Relaxed structures from a DFT study of these cases:
- an O vacancy with added 2 H near the interface of amorphous Al2O3 on amorphous InGa3Zn2O8
- an O vacancy near the interface of amorphous Al2O3 on amorphous InGa3Zn2O8

They can include metastable forms and reference structures, such as a clean host or a free molecule. Learned potentials proposed many of the starting structures, and made any amorphous part.

A periodic cell (Al52Ga30H2In10O157Zn20, charge +2), relaxed in r2SCAN:
271
Lattice="11 0 0 0 11 0 0 0 25.3497" pbc="T T T"
Ga 5.123 4.993 0.117
O 7.961 9.461 0.131
Ga 8.378 3.95 0.212
O 0.289 9.943 0.261
In 2.366 3.883 0.543
Zn 3.616 0.626 0.682
Zn 7.619 0.358 0.778
H 6.119 7.337 0.883
Ga 9.618 9.146 0.903
O 5.781 3.167 1.082
O 3.692 5.531 1.126
O 8.948 5.488 1.15
In 10.945 6.208 1.237
Ga 3.192 7.361 1.165
O 1.397 7.773 1.251
O 8.917 2.829 1.58
O 2.987 2.259 1.659
Zn 10.841 2.832 1.708
O 3.242 10.055 1.728
O 0.324 0.962 1.792
Zn 1.357 9.983 1.938
O 8.942 10.583 2.143
O 6.219 0.371 2.173
O 0.792 4.429 2.262
O 9.824 7.857 2.293
Ga 5.961 2.137 2.562
Zn 8.29 6.552 2.636
O 3.919 7.766 2.817
O 5.925 5.629 3.06
Ga 10.183 0.408 3.238
O 7.233 8.037 3.195
Zn 8.659 3.647 3.28
Ga 2.767 1.996 3.449
Ga 3.769 9.811 3.467
In 7.226 10.068 3.497
H 6.722 5.334 3.582
Ga 5.581 7.464 3.638
O 0.31 9.881 3.627
O 4.573 2.574 3.815
O 0.834 6.7 3.812
O 7.187 2.481 3.899
Zn 4.572 4.587 3.883
Ga 10.651 8.112 3.946
O 2.836 0.325 4.118
Ga 1.156 4.78 4.055
O 9.893 1.98 4.245
O 8.353 5.266 4.195
Zn 2.656 7.123 4.421
O 5.355 9.554 4.352
O 1.672 2.92 4.546
O 2.951 5.212 4.636
O 8.672 10.748 4.883
O 2.847 8.911 5.048
Ga 8.183 1.555 5.202
Zn 1.542 10.398 5.155
O 4.982 7.186 5.364
Ga 5.392 2.44 5.535
O 5.807 4.247 5.625
O 9.925 8.013 5.594
O 0.358 4.681 5.758
Zn 10.565 2.899 5.933
O 6.509 1.044 5.973
Ga 4.437 8.81 6.118
In 7.712 4.988 6.238
O 8.61 2.866 6.51
In 2.303 3.829 6.511
Zn 4.708 5.72 6.533
Zn 10.675 6.359 6.564
O 3.952 2.43 6.698
In 9.075 9.608 6.689
O 0.443 10.331 6.664
O 4.435 10.434 7.019
O 7.04 9.176 7.184
O 1.287 7.116 7.343
O 0.872 2.433 7.431
Ga 6.221 10.805 7.39
O 9.143 5.71 7.46
O 3.374 5.101 7.713
O 6.253 5.949 7.714
Ga 0.784 8.777 7.741
Zn 1.46 0.555 7.809
O 4.122 8.065 7.933
O 8.848 0.275 8.08
Ga 4.405 1.974 8.418
In 8.046 2.223 8.544
O 10.057 8.841 8.454
O 6.107 1.239 8.62
Zn 2.755 6.688 8.687
In 6.149 7.836 8.795
O 1.931 9.654 8.828
Ga 3.803 9.827 8.79
O 3.14 0.791 8.929
Ga 5.593 4.836 9.137
Ga 0.389 2.742 9.234
O 7.216 4.005 9.245
Zn 8.847 5.137 9.27
O 9.682 3.24 9.541
O 4.51 3.349 9.63
O 5.53 9.786 9.57
O 0.239 0.892 9.731
O 1.622 3.966 9.827
Ga 9.585 10.944 9.788
Ga 9.485 7.931 9.937
O 4.899 6.304 10.017
O 7.765 7.337 9.98
Zn 1.891 0.097 10.403
O 10.072 6.256 10.37
Zn 6.318 0.288 10.545
O 8.211 1.037 10.553
O 2.05 6.957 10.564
Ga 3.099 3.375 10.818
O 9.816 9.496 10.983
In 0.743 5.404 11.202
O 3.054 9.795 11.196
O 2.48 1.77 11.504
In 9.186 2.612 11.687
Zn 7.892 6.314 11.744
Ga 4.501 6.359 11.814
Ga 2.223 8.303 11.842
O 5.341 1.048 12.035
O 3.567 4.682 12.046
O 0.035 3.535 12.068
O 8.247 4.471 12.149
O 6.137 6.897 12.446
Zn 3.709 0.163 12.467
O 10.318 1.05 12.799
Ga 1.09 1.557 12.77
Ga 9.902 9.132 12.842
O 3.519 7.496 12.939
O 8.561 7.85 12.953
O 0.682 8.354 12.972
O 0.702 5.661 13.296
O 2.006 0.032 13.43
Ga 6.218 1.869 13.392
Ga 6.808 8.256 13.543
O 8.065 2.113 13.615
O 6.021 3.681 13.66
Al 0.198 4.073 13.845
Zn 4.133 4.108 13.768
Al 7.867 4.092 13.832
O 6.618 10.05 13.763
O 1.414 2.787 14.035
Al 0.766 7.091 14.265
O 9.762 10.032 14.438
Ga 9.489 0.945 14.574
O 9.581 4.024 14.591
O 7.548 5.603 14.798
Al 3.795 7.509 14.778
O 4.25 5.712 14.986
O 5.564 1.368 15.105
O 5.815 7.625 15.082
O 3.437 9.307 15.061
Al 2.065 10.471 15.081
O 2.154 6.833 15.267
O 10.4 7.293 15.325
Al 6.532 10.856 15.3
O 3.353 3.437 15.515
Al 5.922 5.796 15.608
Al 8.843 6.496 15.71
Al 1.556 2.507 15.807
O 8.124 0.378 15.907
O 10.613 1.902 15.879
O 0.886 4.3 15.868
Al 2.589 5.148 15.851
Al 10.015 9.002 15.942
O 2.372 0.935 16.014
O 0.762 9.651 16.008
O 8.328 8.217 16.063
Al 4.865 2.705 16.154
Al 9.918 3.576 16.37
O 5.892 4.133 16.472
O 5.812 9.823 16.511
Al 6.656 8.222 16.707
Al 4.146 9.364 16.695
O 8.211 2.887 16.941
O 9.106 5.199 16.934
O 4.165 7.66 17.026
O 6.782 6.378 17.167
Al 7.424 4.438 17.332
Al 8.102 1.228 17.461
O 4.426 1.946 17.648
O 2.7 5.309 17.602
Al 1.261 9.621 17.732
O 3.027 10.191 17.66
O 1.681 2.562 17.753
Al 2.806 1.018 17.883
Al 2.99 6.984 18.145
O 10.305 9.12 18.08
O 10.464 3.474 18.191
O 1.523 7.961 18.222
O 6.668 0.652 18.332
Al 1.341 4.328 18.347
O 6.982 8.564 18.43
O 9.486 0.815 18.49
Al 0.06 1.798 18.52
O 1.042 0.202 18.559
O 0.277 5.725 18.645
Al 9.601 5.057 18.934
Al 7.385 6.862 18.891
Al 10.888 7.446 18.947
O 7.64 4.769 19.066
O 9.129 6.869 19.08
Al 5.246 1.584 19.193
Al 6.52 10.09 19.32
Al 9.573 10.235 19.334
O 3.51 0.947 19.666
O 3.567 6.821 19.794
O 4.923 9.34 19.755
O 6.087 6.452 20.045
O 6.025 2.952 20.144
O 2.065 4.207 20.075
O 0.628 1.881 20.232
O 8.065 10.033 20.234
Al 1.157 0.126 20.441
Al 6.314 4.726 20.463
O 5.823 0.494 20.617
O 2.294 9.705 20.624
O 9.897 4.688 20.667
O 0.314 7.518 20.678
Al 5.044 7.802 20.68
O 10.594 10.316 20.739
Al 3.943 10.508 20.666
Al 3.06 5.5 20.824
Al 1.449 3.002 21.249
Al 6.649 1.847 21.466
O 4.519 4.716 21.499
Al 0.148 5.831 21.489
Al 1.874 8.114 21.543
O 6.4 8.4 21.778
O 1.891 6.211 21.927
Al 7.726 9.488 21.887
O 8.331 2.317 21.977
O 7.329 4.909 21.979
O 3.755 8.017 21.997
Al 9.001 4.166 22.127
O 1.167 0.391 22.245
O 2.837 2.446 22.299
O 0.511 3.918 22.388
Al 10.78 10.17 22.548
O 4.049 10.866 22.492
Al 4.249 3.428 22.672
O 9.257 9.052 22.682
O 9.939 6.023 22.772
O 7.203 0.009 22.854
O 5.71 2.454 22.863
Al 2.625 0.794 23.043
O 0.967 8.826 23.05
Al 8.536 1.255 23.419
Al 6.787 5.811 23.388
Al 9.424 7.485 23.512
Al 5.496 10.714 23.533
Al 4.302 7.859 23.624
O 10.084 0.477 23.828
O 9.333 3.793 23.94
O 5.176 6.331 23.948
O 7.751 7.132 24.022
Al 0.092 4.003 24.051
O 5.468 9.084 24.25
O 4.14 3.665 24.458
O 2.167 0.59 24.7
Al 5.883 2.45 24.727
O 6.788 4.517 24.673
O 7.625 1.825 24.83
O 2.961 7.991 24.75
Al 1.124 8.426 24.807
O 5.147 0.821 24.863
O 0.973 5.202 24.994
O 10.37 7.728 24.985
O 0.543 2.631 25.114
Al 6.799 8.232 25.066
Al 0.442 0.785 25.187

A periodic cell (Al52Ga30H2In10O157Zn20, charge +4), relaxed in r2SCAN:
271
Lattice="11 0 0 0 11 0 0 0 25.3497" pbc="T T T"
O 7.974 9.594 0.05
O 0.264 9.932 0.233
Ga 8.428 3.801 0.273
In 2.511 3.858 0.408
Zn 7.764 0.51 0.715
Zn 3.654 0.626 0.697
Ga 9.585 9.13 0.893
O 3.775 5.517 0.962
O 5.75 2.985 1.143
Ga 5.487 4.823 1.089
Ga 3.114 7.287 1.12
O 9.058 5.305 1.27
In 10.992 6.16 1.316
O 1.351 7.797 1.293
O 9.07 2.65 1.58
O 3.057 2.275 1.663
Zn 0.011 2.833 1.723
O 3.265 10.033 1.69
O 0.412 0.939 1.798
Zn 1.379 9.94 1.915
O 6.309 0.314 2.082
O 9 10.56 2.116
O 0.901 4.419 2.302
O 9.783 7.823 2.308
Zn 8.266 6.479 2.573
Ga 6.005 1.989 2.664
O 3.897 7.715 2.725
O 7.092 7.973 2.748
O 5.904 5.488 2.779
Ga 10.245 0.375 3.223
Zn 8.836 3.466 3.293
Ga 5.561 7.312 3.421
Ga 3.82 9.814 3.42
In 7.282 9.957 3.371
Ga 2.821 1.996 3.453
O 0.351 9.845 3.629
O 0.853 6.666 3.8
O 7.286 2.423 3.894
O 4.641 2.526 3.875
Ga 10.673 8.091 3.936
Zn 4.715 4.566 4.012
O 2.861 0.309 4.079
Ga 1.264 4.75 4.095
H 7.373 4.973 4.096
O 8.328 5.144 4.208
O 9.961 1.917 4.276
O 5.424 9.597 4.286
Zn 2.661 7.133 4.379
O 1.78 2.928 4.591
O 3.056 5.245 4.701
O 8.656 10.661 4.853
O 2.957 8.894 4.989
Ga 8.221 1.469 5.222
O 5.163 7.175 5.199
Zn 1.62 10.355 5.16
Ga 5.399 2.405 5.623
O 5.871 4.218 5.639
O 9.916 7.942 5.568
O 0.427 4.663 5.784
O 6.558 1.059 6.05
Zn 10.593 2.897 5.981
Ga 4.614 8.821 5.998
O 8.68 2.772 6.528
Zn 4.666 5.868 6.451
In 2.34 3.819 6.606
In 7.639 4.824 6.641
Zn 10.695 6.329 6.581
In 9.06 9.522 6.68
O 0.501 10.274 6.659
O 3.974 2.428 6.775
O 4.472 10.432 6.951
O 7.01 9.129 7.15
O 1.344 7.059 7.334
Ga 6.244 10.772 7.419
O 0.875 2.442 7.481
O 9.223 5.654 7.538
O 6.18 6.055 7.664
Ga 0.817 8.72 7.744
Zn 1.402 0.544 7.824
O 3.549 5.07 7.776
O 4.159 8.039 7.789
O 8.818 0.177 8.093
O 10.075 8.747 8.417
Ga 4.401 1.912 8.489
In 8.023 2.128 8.547
O 6.088 1.163 8.683
Zn 2.813 6.72 8.704
Ga 3.791 9.79 8.662
O 7.101 4.001 8.765
In 6.138 7.825 8.829
O 3.109 0.723 8.901
O 1.953 9.551 8.876
Ga 5.37 4.832 8.954
Ga 0.338 2.74 9.284
Zn 8.843 5.108 9.358
O 9.597 3.205 9.563
O 5.473 9.734 9.555
O 0.217 0.865 9.718
O 4.512 3.291 9.695
O 1.61 3.963 9.805
Ga 9.566 10.905 9.809
O 7.785 7.238 9.942
Ga 9.498 7.881 9.924
O 4.843 6.296 9.983
Zn 1.89 0.061 10.402
O 10.092 6.232 10.421
Zn 6.256 0.225 10.583
O 8.175 0.99 10.558
O 2.086 6.965 10.58
Ga 3.067 3.357 10.835
O 9.795 9.452 10.973
In 0.796 5.419 11.205
O 3.015 9.806 11.28
O 2.423 1.769 11.51
In 9.126 2.56 11.704
Zn 7.843 6.32 11.766
Ga 4.437 6.37 11.786
Ga 2.191 8.312 11.879
O 5.293 1.044 12.042
O 10.988 3.524 11.995
O 3.487 4.695 12.043
O 8.196 4.452 12.117
O 6.079 6.933 12.397
Zn 3.672 0.161 12.52
O 10.281 1.066 12.82
Ga 1.057 1.575 12.795
Ga 9.862 9.103 12.847
O 3.471 7.474 12.962
O 8.504 7.844 12.957
O 0.639 8.332 12.991
O 0.654 5.639 13.313
Ga 6.168 1.878 13.394
O 1.952 0.072 13.459
Ga 6.746 8.268 13.53
O 8.018 2.12 13.621
O 5.981 3.694 13.635
Al 0.068 4.055 13.725
Zn 4.103 4.122 13.755
Al 7.81 4.102 13.82
O 6.583 10.066 13.751
O 1.286 2.833 14.08
Al 0.722 7.071 14.287
O 9.717 10.025 14.433
Ga 9.447 0.936 14.59
O 9.536 4.035 14.601
O 7.505 5.618 14.785
Al 3.75 7.508 14.79
O 4.213 5.71 14.987
O 5.525 1.381 15.108
O 5.766 7.631 15.069
O 3.369 9.316 15.052
Al 2.007 10.487 15.09
O 2.109 6.809 15.294
O 10.352 7.292 15.338
Al 6.5 10.872 15.291
O 3.314 3.417 15.488
Al 5.882 5.799 15.606
Al 8.788 6.507 15.719
Al 1.477 2.495 15.843
Al 2.576 5.114 15.838
O 8.087 0.391 15.916
O 10.546 1.899 15.912
Al 9.968 9.007 15.943
O 2.333 0.939 16.037
O 0.712 9.672 16.019
O 0.874 4.275 16.098
O 8.279 8.225 16.076
Al 4.824 2.708 16.168
Al 9.852 3.572 16.393
O 5.851 4.141 16.467
O 5.764 9.842 16.487
Al 6.595 8.235 16.694
Al 4.097 9.404 16.669
O 8.148 2.904 17.004
O 9.026 5.202 16.95
O 4.113 7.696 17.006
O 6.702 6.396 17.18
Al 7.343 4.453 17.384
Al 8.066 1.231 17.477
O 2.719 5.289 17.582
O 4.418 1.976 17.689
Al 1.23 9.659 17.733
O 3.014 10.215 17.696
O 1.632 2.523 17.797
Al 2.803 1.048 17.912
Al 2.888 6.977 18.028
O 10.271 9.143 18.081
O 10.405 3.492 18.218
Al 1.239 4.351 18.168
O 1.489 8.005 18.222
O 6.641 0.648 18.351
O 6.87 8.58 18.42
O 9.439 0.821 18.526
O 0.238 5.794 18.515
O 0.989 0.195 18.61
Al 0.013 1.816 18.555
Al 9.586 5.134 18.877
Al 7.335 6.905 18.909
Al 10.84 7.484 18.906
O 9.083 6.929 19.031
O 7.53 4.896 19.117
Al 5.264 1.625 19.254
Al 6.503 10.113 19.341
Al 9.56 10.232 19.341
O 3.512 0.966 19.696
O 3.485 6.769 19.688
O 4.964 9.342 19.916
O 1.939 4.254 20.018
O 6.067 2.988 20.187
O 8.044 9.899 20.218
O 0.557 1.885 20.27
O 6.122 6.632 20.255
Al 1.098 0.137 20.461
Al 4.747 7.713 20.471
Al 6.28 4.784 20.557
O 9.918 4.866 20.61
O 2.263 9.708 20.63
O 5.864 0.519 20.661
O 0.259 7.548 20.657
Al 3.912 10.545 20.691
Al 2.98 5.464 20.755
O 10.517 10.353 20.807
Al 1.389 3.052 21.208
O 4.464 4.72 21.428
Al 6.858 1.875 21.496
Al 0.167 5.876 21.465
Al 1.767 8.175 21.531
O 8.467 2.772 21.85
O 1.907 6.298 21.888
O 3.837 8.031 21.982
Al 7.979 10.033 21.953
Al 9.005 4.445 22.07
O 7.266 5.055 22.11
O 2.801 2.475 22.238
O 1.147 0.415 22.253
O 0.532 4.028 22.38
O 7.817 0.642 22.511
O 3.915 10.862 22.491
Al 4.281 3.368 22.571
Al 10.779 10.281 22.64
O 5.788 2.506 22.821
O 9.895 6.041 22.768
O 9.272 9.162 22.799
O 6.527 9.507 22.785
Al 2.571 0.874 23.048
O 0.913 8.848 23.053
Al 8.829 1.827 23.382
Al 9.405 7.527 23.491
Al 6.766 5.754 23.615
Al 5.216 10.483 23.57
Al 4.118 7.777 23.655
O 5.044 6.238 23.804
O 10.179 0.695 23.902
O 7.665 7.215 23.949
O 9.399 3.716 23.977
H 4.51 5.445 24.044
Al 0.16 4.037 24.066
O 4.203 3.607 24.365
Al 6.911 8.738 24.358
O 5.141 8.906 24.591
O 2.203 0.599 24.713
Al 5.796 2.42 24.659
O 2.747 7.782 24.683
O 5.181 0.741 24.79
O 7.628 2.049 24.808
Al 1.021 8.395 24.808
O 1.014 5.241 25.016
O 10.298 7.689 25.003
O 0.679 2.679 25.12
O 6.812 4.742 25.063
Al 0.489 0.81 25.226

A periodic cell (Al52Ga30H2In10O157Zn20, charge +4), relaxed in r2SCAN:
271
Lattice="11 0 0 0 11 0 0 0 25.3497" pbc="T T T"
O 7.81 9.417 0.025
H 4.576 9.541 0.147
O 0.249 9.978 0.209
Ga 8.409 3.806 0.274
In 2.451 3.898 0.372
Zn 7.504 0.334 0.621
Zn 3.666 0.807 0.634
Ga 9.524 9.122 0.821
Ga 5.402 4.829 1.045
O 8.979 5.394 1.121
O 3.686 5.497 1.059
O 5.756 3.01 1.212
In 10.944 6.197 1.21
Ga 3.09 7.256 1.156
O 1.355 7.819 1.307
O 3.32 10.126 1.521
O 9.097 2.753 1.624
O 3.006 2.353 1.66
Zn 0.026 2.882 1.721
O 0.38 0.978 1.754
Zn 1.425 10.061 1.875
O 8.932 10.55 2.038
O 6.223 0.277 2.109
O 9.78 7.816 2.249
O 0.848 4.515 2.28
Zn 8.275 6.469 2.546
O 4.132 7.918 2.489
Ga 5.982 1.969 2.688
O 5.85 5.452 2.764
O 7.12 7.937 2.849
Ga 10.195 0.383 3.133
Zn 8.801 3.441 3.348
Ga 3.855 9.736 3.271
Ga 2.803 1.983 3.434
Ga 5.549 7.24 3.402
In 7.266 9.931 3.38
O 0.323 9.877 3.556
O 2.814 0.244 3.903
O 7.252 2.375 3.936
O 4.609 2.518 3.891
O 0.884 6.728 3.917
Ga 10.678 8.119 3.857
Zn 4.648 4.571 4.025
Ga 1.265 4.821 4.059
H 7.338 4.991 4.068
O 8.295 5.136 4.197
O 9.936 1.884 4.26
O 5.399 9.717 4.295
O 1.759 2.954 4.537
O 3.029 5.268 4.83
O 8.632 10.638 4.85
O 2.978 8.863 4.918
Zn 1.64 10.324 5.071
Ga 8.222 1.433 5.245
O 5.225 7.202 5.191
Zn 2.289 7.117 5.251
O 9.881 7.965 5.486
Ga 5.412 2.398 5.619
O 5.856 4.218 5.633
O 0.401 4.675 5.747
Zn 10.61 2.895 5.921
Ga 4.649 8.872 5.9
O 6.574 1.077 6.128
Zn 4.685 5.911 6.448
O 8.703 2.756 6.529
Zn 10.602 6.348 6.466
In 2.354 3.836 6.558
In 7.63 4.8 6.622
O 0.566 10.28 6.616
In 9.03 9.488 6.659
O 3.965 2.419 6.76
O 4.464 10.426 6.939
O 1.407 7.104 7.056
O 6.991 9.118 7.137
O 0.884 2.463 7.445
O 9.209 5.65 7.518
Ga 6.227 10.755 7.459
Zn 1.421 0.579 7.745
O 6.188 6.033 7.673
Ga 0.844 8.723 7.676
O 3.547 5.088 7.771
O 4.157 8.013 7.75
O 8.816 0.126 8.111
O 10.109 8.599 8.302
Ga 4.373 1.89 8.472
In 8.015 2.106 8.536
Ga 3.78 9.751 8.619
O 6.066 1.16 8.714
O 7.098 3.981 8.759
Zn 2.892 6.716 8.761
In 6.14 7.819 8.799
O 3.077 0.682 8.851
Ga 5.357 4.812 8.941
O 1.964 9.434 8.889
Ga 0.34 2.726 9.247
Zn 8.834 5.077 9.331
O 5.468 9.733 9.514
O 9.603 3.187 9.558
O 0.223 0.851 9.677
O 4.482 3.275 9.673
O 1.59 3.944 9.821
Ga 9.557 10.937 9.837
O 7.778 7.276 9.933
Ga 9.508 7.861 9.866
O 4.825 6.285 9.978
Zn 1.877 0.008 10.354
O 10.049 6.206 10.423
O 2.017 6.929 10.539
Zn 6.233 0.227 10.582
O 8.165 1.003 10.564
Ga 3.054 3.333 10.838
O 9.826 9.432 10.913
In 0.742 5.372 11.224
O 3.012 9.78 11.26
O 2.419 1.722 11.471
In 9.14 2.58 11.716
Zn 7.874 6.324 11.74
Ga 4.471 6.331 11.796
Ga 2.186 8.276 11.832
O 3.52 4.661 12.041
O 5.285 1.022 12.059
O 10.987 3.512 12.075
O 8.167 4.446 12.11
O 6.1 6.909 12.405
Zn 3.647 0.145 12.502
Ga 1.039 1.532 12.75
O 10.267 1.012 12.771
Ga 9.874 9.101 12.8
O 3.471 7.45 12.927
O 8.513 7.85 12.936
O 0.637 8.313 12.957
O 0.697 5.622 13.313
O 1.934 0.024 13.445
Ga 6.175 1.852 13.405
Ga 6.759 8.254 13.533
O 8.026 2.098 13.622
O 5.986 3.667 13.662
Zn 4.106 4.091 13.76
Al 7.81 4.101 13.82
O 6.587 10.05 13.769
Al 0.155 4.046 13.865
O 1.357 2.745 14.035
Al 0.731 7.065 14.262
O 9.715 10.014 14.397
Ga 9.441 0.924 14.564
O 9.521 4.03 14.597
O 7.497 5.609 14.804
Al 3.751 7.496 14.754
O 4.208 5.7 14.978
O 5.535 1.368 15.127
O 5.768 7.625 15.076
O 3.374 9.292 15.052
Al 2.003 10.46 15.083
O 2.114 6.826 15.283
O 10.353 7.275 15.31
Al 6.501 10.855 15.308
O 3.317 3.409 15.5
Al 5.873 5.802 15.623
Al 8.798 6.485 15.715
Al 1.513 2.478 15.805
Al 2.547 5.114 15.808
O 8.095 0.369 15.924
O 10.546 1.891 15.884
O 0.841 4.278 15.851
Al 9.965 8.992 15.883
O 2.336 0.909 16.033
O 0.695 9.65 16.022
O 8.294 8.211 16.079
Al 4.829 2.702 16.173
Al 9.843 3.559 16.376
O 5.842 4.145 16.492
O 5.766 9.825 16.51
Al 6.615 8.233 16.716
Al 4.098 9.366 16.672
O 8.151 2.895 17.015
O 9.037 5.196 16.964
O 4.129 7.665 17.034
O 6.708 6.404 17.2
Al 7.345 4.448 17.393
Al 8.073 1.218 17.481
O 2.652 5.271 17.558
O 4.406 1.956 17.686
O 1.641 2.549 17.747
Al 1.213 9.629 17.742
O 3.009 10.175 17.692
Al 2.792 1.012 17.893
Al 2.891 6.951 18.036
O 10.437 3.489 18.191
O 1.486 7.97 18.231
O 10.296 9.139 18.161
Al 1.285 4.317 18.309
O 6.646 0.65 18.372
O 6.936 8.598 18.446
O 9.45 0.812 18.53
Al 0.026 1.801 18.527
O 1.025 0.206 18.576
O 0.264 5.752 18.638
Al 9.581 5.105 18.895
Al 7.349 6.898 18.925
Al 10.844 7.476 18.95
O 9.097 6.899 19.048
O 7.524 4.881 19.125
Al 5.24 1.626 19.248
Al 6.526 10.116 19.367
Al 9.561 10.24 19.388
O 3.498 0.938 19.697
O 3.517 6.732 19.686
O 2.034 4.199 20.045
O 4.997 9.334 19.951
O 0.603 1.889 20.231
O 6.006 3.01 20.195
O 6.144 6.637 20.274
O 8.044 9.972 20.317
Al 1.158 0.145 20.437
Al 4.754 7.702 20.5
Al 6.279 4.797 20.583
O 9.864 4.782 20.631
O 2.289 9.69 20.638
O 5.851 0.539 20.669
O 0.234 7.543 20.699
Al 3.93 10.533 20.717
Al 3.009 5.464 20.797
O 10.573 10.381 20.8
Al 1.45 2.992 21.233
Al 0.16 5.814 21.443
Al 6.742 1.903 21.513
O 4.496 4.806 21.538
Al 1.773 8.149 21.549
O 8.414 2.562 21.865
O 1.884 6.263 21.87
O 3.788 7.994 21.986
Al 8.981 4.311 22.092
O 7.276 4.993 22.125
Al 7.908 9.921 22.064
O 1.221 0.436 22.235
O 2.866 2.491 22.262
O 0.539 3.962 22.348
O 4.051 10.901 22.508
Al 10.823 10.293 22.608
Al 4.268 3.467 22.688
O 7.393 0.495 22.793
O 10.002 5.965 22.801
O 6.452 9.23 22.786
O 9.324 9.169 22.782
O 5.779 2.594 22.859
Al 2.659 0.868 23.049
O 0.952 8.867 23.056
Al 9.531 7.507 23.446
Al 5.59 10.783 23.418
Al 8.715 1.735 23.452
Al 6.799 5.79 23.625
Al 4.157 7.939 23.663
O 10.13 0.668 23.823
O 9.337 3.678 23.916
Al 0.099 4.073 24.011
O 7.909 7.103 23.958
O 5.504 6.91 24.084
Al 6.754 8.39 24.367
O 4.175 3.581 24.466
O 2.188 0.66 24.694
Al 5.826 2.569 24.72
O 2.806 7.859 24.719
O 5.045 9.301 24.663
O 5.265 0.863 24.806
Al 1.07 8.459 24.83
O 7.641 2.037 24.896
O 6.702 4.612 24.969
O 0.986 5.258 24.957
O 10.372 7.727 24.977
O 0.599 2.709 25.086
Al 0.458 0.848 25.181
